Relaxed structures: GaP0.75Sb0.25/Al0.0625Ga0.9375P on GaP(001)

Each layer is strained to the substrate's lattice, and an alloy is one quasirandom cell.

Bulk GaP0.75Sb0.25, strained in its (001) plane (16 Ga, 12 P and 4 Sb atoms), relaxed in r2SCAN+rVV10:
32
Lattice="7.6863 0 0 0 7.6863 0 0 0 11.4832" pbc="T T T"
Ga 0.138 3.823 0.605
Ga 3.688 3.844 0.634
Ga 0.03 0.024 0.731
Ga 3.814 0.005 0.753
P 1.905 0.021 2.122
P 5.787 0.041 2.124
P 1.894 3.812 2.111
Sb 5.775 3.83 2.119
Ga 1.832 5.758 3.4
Ga 1.913 1.914 3.524
Ga 5.923 5.91 3.581
Ga 5.761 1.81 3.7
P 0.062 1.9 4.984
P 3.77 1.893 4.991
P 0.103 5.787 4.971
Sb 3.81 5.772 4.994
Ga 0.121 3.843 6.34
Ga 0.15 7.685 6.367
Ga 3.686 0.125 6.497
Ga 3.711 3.699 6.475
P 1.884 0.019 7.925
Sb 5.789 0.016 7.928
P 1.884 3.822 7.918
Sb 5.79 3.822 7.937
Ga 1.894 1.901 9.315
Ga 1.912 5.786 9.294
Ga 5.784 1.917 9.607
Ga 5.752 5.765 9.579
P 0.078 1.894 10.803
P 3.768 1.899 10.798
P 0.065 5.79 10.803
P 3.759 5.792 10.804

A superlattice of the two layers (2 Al, 46 Ga, 42 P and 6 Sb atoms), relaxed in r2SCAN:
96
Lattice="7.6863 0 0 0 7.6863 0 0 0 33.5468" pbc="T T T"
Ga 0.099 3.808 0.608
Ga 7.679 0.041 0.743
Ga 3.731 3.847 0.668
Ga 3.857 0.006 0.794
P 1.9 0.028 2.109
P 1.888 3.808 2.09
P 5.797 0.048 2.185
Sb 5.786 3.827 2.181
Ga 1.829 5.757 3.389
Ga 1.913 1.917 3.528
Ga 5.935 5.912 3.624
Ga 5.765 1.81 3.753
P 0.075 1.901 5.011
P 3.761 1.892 5.014
P 0.12 5.787 4.994
Sb 3.801 5.772 5.001
Ga 0.125 3.845 6.365
Ga 0.155 7.685 6.39
Ga 3.68 0.12 6.514
Ga 3.707 3.702 6.49
P 1.885 0.018 7.947
Sb 5.786 0.015 7.948
P 1.887 3.824 7.938
Sb 5.787 3.822 7.956
Ga 1.895 1.902 9.329
Ga 1.91 5.784 9.311
Ga 5.78 1.917 9.632
Ga 5.749 5.764 9.603
P 0.084 1.896 10.818
P 3.757 1.899 10.82
P 0.069 5.787 10.823
P 3.748 5.791 10.824
Ga 0.148 3.821 12.112
Ga 3.668 3.845 12.14
Ga 0.04 0.025 12.227
Ga 3.795 0.003 12.257
P 5.785 0.043 13.587
P 1.889 3.812 13.647
Sb 5.768 3.828 13.591
P 1.897 0.018 13.655
Ga 1.811 5.756 14.952
Ga 5.913 5.913 15.03
Ga 1.915 1.911 15.074
Ga 5.757 1.805 15.156
P 0.015 1.896 16.483
P 3.821 1.883 16.501
P 0.037 5.791 16.483
Sb 3.841 5.781 16.487
Ga 7.684 3.836 17.836
Al 0.027 0.006 17.885
Ga 3.81 0.114 18.021
Ga 3.856 3.708 17.962
P 1.885 0.027 19.331
P 5.792 0.023 19.277
P 1.898 3.817 19.263
P 5.798 3.814 19.271
Ga 1.921 5.75 20.63
Ga 5.767 5.761 20.616
Ga 1.889 1.939 20.682
Ga 5.802 1.92 20.666
P 3.849 1.927 21.993
P 3.847 5.759 21.984
P 7.684 5.759 21.995
P 7.685 1.926 22.058
Ga 3.848 3.844 23.356
Ga 7.684 3.857 23.384
Ga 0.002 7.672 23.378
Ga 3.845 7.685 23.351
P 1.93 3.848 24.725
P 5.759 3.848 24.726
P 1.93 7.681 24.727
P 5.761 7.682 24.728
Ga 1.926 1.924 26.085
Ga 5.764 1.927 26.082
Ga 1.929 5.762 26.09
Ga 5.763 5.76 26.087
P 3.848 1.928 27.449
P 7.685 1.928 27.447
P 0 5.76 27.447
P 3.848 5.76 27.448
Al 7.677 0.001 28.799
Ga 0.004 3.845 28.822
Ga 3.844 3.848 28.819
Ga 3.857 7.683 28.795
P 1.929 7.683 30.126
P 1.929 3.851 30.191
P 5.762 3.85 30.186
P 5.762 7.682 30.175
Ga 1.944 1.889 31.504
Ga 5.752 1.921 31.533
Ga 1.925 5.804 31.527
Ga 5.762 5.769 31.559
P 0.018 1.89 32.838
P 3.834 1.897 32.908
P 0.015 5.797 32.906
P 3.828 5.797 32.916
